Relaxed crystal structures

Zr3Ti2Ga3 (P63/mcm), relaxed in PBE:
{"group": "P6_3/mcm", "cell": {"a": 7.956, "c": 5.486}, "sites": [["Zr", "6g", 0.243, 0, 0.25], ["Ti", "4d", "1/3", "2/3", 0], ["Ga", "6g", 0.5989, 0, 0.25]]}

Zr3Ti2Si3 (P63/mcm), relaxed in PBE:
{"group": "P6_3/mcm", "cell": {"a": 7.806, "c": 5.331}, "sites": [["Zr", "6g", 0.2515, 0, 0.25], ["Ti", "4d", "1/3", "2/3", 0], ["Si", "6g", 0.602, 0, 0.25]]}

Zr2TiSi6 (Cmcm), relaxed in PBE:
{"group": "Cmcm", "cell": {"a": 10.942, "b": 14.447, "c": 3.647}, "sites": [["Ti", "4c", 0, 0.107, 0.25], ["Zr", "8g", 0.3303, 0.1042, 0.25], ["Si", "4c", 0, 0.4452, 0.25], ["Si", "8g", 0.3448, 0.4449, 0.25], ["Si", "4c", 0, 0.7532, 0.25], ["Si", "8g", 0.336, 0.7484, 0.25]]}

ZrTi2Al (Cmcm), relaxed in PBE:
{"group": "Cmcm", "cell": {"a": 5.973, "b": 10.192, "c": 4.79}, "sites": [["Al", "4c", 0, 0.1648, 0.25], ["Zr", "4c", 0, 0.6643, 0.25], ["Ti", "8g", 0.2337, 0.9175, 0.25]]}

LiZrTiSi2 (P42/mnm), relaxed in PBE:
{"group": "P4_2/mnm", "cell": {"a": 6.592, "c": 7.566}, "sites": [["Zr", "4f", 0.3229, 0.3229, 0], ["Ti", "4g", 0.1742, 0.8258, 0], ["Li", "4d", 0, 0.5, 0.25], ["Si", "8j", 0.1259, 0.1259, 0.25]]}

LiZr2Si2 (P4/mbm), relaxed in PBE:
{"group": "P4/mbm", "cell": {"a": 6.727, "c": 3.887}, "sites": [["Li", "2a", 0, 0, 0], ["Zr", "4h", 0.1772, 0.6772, 0.5], ["Si", "4g", 0.3759, 0.8759, 0]]}

Zr2TiAl2Si4 (Cmcm), relaxed in PBE:
{"group": "Cmcm", "cell": {"a": 11.319, "b": 14.268, "c": 3.688}, "sites": [["Ti", "4c", 0, 0.095, 0.25], ["Zr", "8g", 0.3331, 0.097, 0.25], ["Si", "4c", 0, 0.4411, 0.25], ["Si", "8g", 0.3408, 0.4395, 0.25], ["Si", "4c", 0, 0.7575, 0.25], ["Al", "8g", 0.3408, 0.7463, 0.25]]}

Zr2TiAl3Si4 (Cmmm), relaxed in PBE:
{"group": "Cmmm", "cell": {"a": 3.717, "b": 23.126, "c": 3.787}, "sites": [["Ti", "2a", 0, 0, 0], ["Al", "2c", 0.5, 0, 0.5], ["Al", "4i", 0, 0.4084, 0], ["Si", "4j", 0, 0.0894, 0.5], ["Zr", "4j", 0, 0.3139, 0.5], ["Si", "4i", 0, 0.215, 0]]}

Zr2TiAl4Si3 (Amm2), relaxed in PBE:
{"group": "Amm2", "cell": {"a": 3.812, "b": 3.761, "c": 23.224}, "sites": [["Ti", "2a", 0, 0, 0], ["Al", "2b", 0.5, 0, 0.504], ["Al", "2a", 0, 0, 0.4109], ["Al", "2a", 0, 0, 0.5941], ["Al", "2b", 0.5, 0, 0.0942], ["Si", "2b", 0.5, 0, 0.9127], ["Zr", "2b", 0.5, 0, 0.3161], ["Zr", "2b", 0.5, 0, 0.6931], ["Si", "2a", 0, 0, 0.2149], ["Si", "2a", 0, 0, 0.7877]]}

Zr2TiAl4Si3 (Cmmm), relaxed in PBE:
{"group": "Cmmm", "cell": {"a": 3.757, "b": 23.504, "c": 3.787}, "sites": [["Zr", "4i", 0, 0.1898, 0], ["Ti", "2c", 0.5, 0, 0.5], ["Al", "4i", 0, 0.408, 0], ["Al", "4j", 0, 0.0918, 0.5], ["Si", "2a", 0, 0, 0], ["Si", "4j", 0, 0.2863, 0.5]]}

Sc3Zr2TiSi4 (P-4n2), relaxed in PBE:
{"group": "P-4n2", "cell": {"a": 6.957, "c": 7.623}, "sites": [["Ti", "2a", 0, 0, 0], ["Sc", "2b", 0, 0, 0.5], ["Zr", "4f", 0.3252, 0.1748, 0.25], ["Sc", "4g", 0.1726, 0.6726, 0.25], ["Si", "8i", 0.3708, 0.8791, 0.0025]]}
